Relaxed structures: P3121 Se(10-10) on Fd-3m Si(110)

4 cells of Se(10-10) on 4 of Si(110), with [1-21-3] along [1-1-2]; the film is strained by +0.5% and −4.3% in the plane and +2.8% along its normal. The learned potential PET-MAD placed the film on the substrate, for up to three pairs of terminations. DFT then relaxed up to 6 Å on each side of the interface, with the rest of the substrate held and the rest of the film rigid, and the same atoms of each slab alone.

The interface (H8Se72Si96), relaxed in r2SCAN+rVV10:
176
Lattice="3.8403 5.431 0 -11.5209 5.431 0 0 0 60.48" pbc="T T F"
H -3.832 2.223 7.211
H 0.008 2.223 7.211
H -9.589 4.58 7.211
H -5.749 4.58 7.211
H -1.909 4.58 7.211
H 1.932 4.58 7.211
H -7.673 7.654 7.211
H -3.832 7.654 7.211
Si 0.008 1.355 8.427
Si -9.593 5.451 8.426
Si -5.753 5.451 8.426
Si -1.913 5.451 8.426
Si 1.927 5.451 8.426
Si -7.672 6.786 8.427
Si -3.832 6.786 8.427
Si 0.008 6.786 8.427
Si -3.834 2.723 10.327
Si 0.006 2.723 10.327
Si -5.754 4.077 10.325
Si -1.913 4.077 10.325
Si 1.927 4.077 10.325
Si -7.675 8.154 10.327
Si -3.834 8.154 10.327
Si -5.754 9.508 10.325
Si 0.004 1.359 12.239
Si -9.598 5.435 12.241
Si -5.758 5.435 12.241
Si -1.918 5.435 12.241
Si 1.922 5.435 12.241
Si -7.677 6.79 12.239
Si -3.836 6.79 12.239
Si 0.004 6.79 12.239
Si -3.84 2.715 14.154
Si 0 2.716 14.154
Si -5.76 4.073 14.154
Si -1.92 4.073 14.154
Si 1.92 4.073 14.154
Si -7.681 8.146 14.154
Si -3.84 8.146 14.154
Si -5.76 9.504 14.154
Si 0 1.358 16.074
Si -9.601 5.431 16.074
Si -5.76 5.431 16.074
Si -1.92 5.431 16.074
Si 1.92 5.431 16.074
Si -7.681 6.789 16.074
Si -3.84 6.789 16.074
Si 0 6.789 16.074
Si -3.84 2.715 17.994
Si 0 2.716 17.994
Si -5.76 4.073 17.994
Si -1.92 4.073 17.994
Si 1.92 4.073 17.994
Si -7.681 8.146 17.994
Si -3.84 8.146 17.994
Si -5.76 9.504 17.994
Si 0 1.358 19.914
Si -9.601 5.431 19.914
Si -5.76 5.431 19.914
Si -1.92 5.431 19.914
Si 1.92 5.431 19.914
Si -7.681 6.789 19.914
Si -3.84 6.789 19.914
Si 0 6.789 19.914
Si -3.84 2.715 21.834
Si 0 2.716 21.834
Si -5.76 4.073 21.834
Si -1.92 4.073 21.834
Si 1.92 4.073 21.834
Si -7.681 8.146 21.834
Si -3.84 8.146 21.834
Si -5.76 9.504 21.834
Si 0 1.358 23.755
Si -9.601 5.431 23.755
Si -5.76 5.431 23.755
Si -1.92 5.431 23.755
Si 1.92 5.431 23.755
Si -7.681 6.789 23.755
Si -3.84 6.789 23.755
Si 0 6.789 23.755
Si -3.893 2.781 25.608
Si -1.892 4 25.606
Si 1.976 4.025 25.63
Si 0.052 2.679 25.703
Si -3.881 8.16 25.653
Si -5.783 9.534 25.699
Si -5.828 4.123 25.751
Si -7.645 8.08 25.778
Si 1.936 5.514 27.412
Si -0.022 6.766 27.402
Si -1.92 5.378 27.454
Si -3.854 6.678 27.461
Si 0.031 1.389 27.698
Si -9.565 5.378 27.696
Si -5.797 5.386 27.813
Si -7.713 6.856 27.892
Si -3.698 2.499 29.394
Si 1.741 4.412 29.417
Si -2.081 4.208 29.472
Si -3.705 7.776 29.469
Si -0.048 2.921 29.575
Si -5.591 9.35 29.604
Si -5.72 3.768 29.675
Si -7.8 8.504 29.809
Se 0.869 6.162 30.807
Se -2.931 5.96 30.851
Se -8.769 5.571 30.956
Se 0.264 1.826 31.637
Se -5.303 3.775 32.03
Se -8.181 8.443 32.198
Se -1.526 2.974 32.777
Se -4.744 7.293 33.151
Se -6.28 9.059 33.381
Se -0.072 4.727 33.493
Se -6.154 5.385 33.484
Se -1.298 6.457 34.163
Se -8.455 7.174 36.033
Se -3.62 8.449 36.032
Se -2.755 4.425 36.102
Se 2.069 5.854 36.081
Se -9.747 5.397 36.907
Se 0.812 4.03 36.959
Se -4.954 6.718 36.976
Se -3.993 2.628 37.072
Se -0.233 0.952 37.796
Se -5.993 3.667 37.796
Se -1.193 5.025 37.796
Se -6.953 7.741 37.796
Se -2.284 2.51 39.893
Se 2.516 3.867 39.893
Se -8.045 5.225 39.893
Se -3.244 6.583 39.893
Se 1.258 2.03 40.738
Se -4.502 4.745 40.738
Se 0.298 6.103 40.738
Se -5.462 8.819 40.738
Se -0.713 2.988 41.633
Se -6.473 5.704 41.633
Se -1.673 7.062 41.633
Se -7.433 9.777 41.633
Se -2.764 4.546 43.73
Se 2.036 5.904 43.73
Se -8.525 7.262 43.73
Se -3.725 8.62 43.73
Se -4.022 2.709 44.575
Se 0.778 4.066 44.575
Se -9.783 5.424 44.575
Se -4.982 6.782 44.575
Se -0.233 0.952 45.47
Se -5.993 3.667 45.47
Se -1.193 5.025 45.47
Se -6.953 7.741 45.47
Se -2.284 2.51 47.567
Se 2.516 3.867 47.567
Se -8.045 5.225 47.567
Se -3.244 6.583 47.567
Se 1.258 2.03 48.412
Se -4.502 4.745 48.412
Se 0.298 6.103 48.412
Se -5.462 8.819 48.412
Se -0.729 2.999 49.288
Se -6.49 5.714 49.288
Se -1.689 7.072 49.288
Se -7.45 9.788 49.288
Se -2.968 4.644 51.511
Se 1.832 6.001 51.511
Se -8.728 7.359 51.511
Se -3.928 8.717 51.511
Se -4.218 2.859 52.462
Se 0.583 4.217 52.462
Se -9.978 5.575 52.462
Se -5.178 6.932 52.462
Se -0.466 1.095 53.237
Se -6.226 3.811 53.237
Se -1.426 5.168 53.237
Se -7.186 7.884 53.237

The strained slab of P3121 Se(10-10) alone (Se72), relaxed in r2SCAN+rVV10:
72
Lattice="3.8403 5.431 0 -11.5209 5.431 0 0 0 34.56" pbc="T T F"
Se -2.022 2.22 6.742
Se -7.782 4.936 6.742
Se -2.982 6.294 6.742
Se -8.743 9.009 6.743
Se -4.261 4.498 7.602
Se 0.538 5.856 7.602
Se -10.022 7.214 7.602
Se -5.222 8.572 7.602
Se -0.504 2.767 8.47
Se -6.265 5.482 8.47
Se -1.464 6.84 8.47
Se -7.224 9.556 8.47
Se -2.712 4.448 10.664
Se 2.089 5.806 10.663
Se -8.473 7.163 10.664
Se -3.671 8.521 10.663
Se -3.98 2.634 11.543
Se 0.821 3.993 11.544
Se -9.74 5.349 11.543
Se -4.938 6.708 11.544
Se -0.222 0.919 12.405
Se -5.982 3.634 12.405
Se -1.182 4.992 12.405
Se -6.942 7.707 12.405
Se -2.274 2.476 14.502
Se 2.527 3.834 14.502
Se -8.034 5.192 14.502
Se -3.234 6.55 14.502
Se 1.269 1.997 15.347
Se -4.491 4.712 15.347
Se 0.309 6.07 15.347
Se -5.451 8.785 15.347
Se -0.702 2.955 16.241
Se -6.462 5.671 16.241
Se -1.662 7.029 16.241
Se -7.422 9.744 16.241
Se -2.754 4.513 18.338
Se 2.047 5.871 18.338
Se -8.514 7.229 18.338
Se -3.714 8.586 18.338
Se -4.011 2.675 19.184
Se 0.789 4.033 19.184
Se -9.772 5.391 19.184
Se -4.971 6.749 19.184
Se -0.222 0.919 20.078
Se -5.982 3.634 20.078
Se -1.182 4.992 20.078
Se -6.942 7.707 20.078
Se -2.273 2.476 22.175
Se 2.527 3.834 22.175
Se -8.034 5.192 22.175
Se -3.234 6.55 22.175
Se 1.269 1.997 23.021
Se -4.491 4.712 23.021
Se 0.309 6.07 23.021
Se -5.451 8.785 23.021
Se -0.718 2.966 23.896
Se -6.479 5.681 23.896
Se -1.678 7.039 23.896
Se -7.439 9.755 23.896
Se -2.957 4.61 26.12
Se 1.843 5.968 26.12
Se -8.717 7.326 26.12
Se -3.917 8.684 26.12
Se -4.207 2.826 27.07
Se 0.594 4.184 27.07
Se -9.967 5.541 27.07
Se -5.167 6.899 27.07
Se -0.455 1.062 27.846
Se -6.215 3.778 27.846
Se -1.415 5.135 27.846
Se -7.175 7.851 27.846
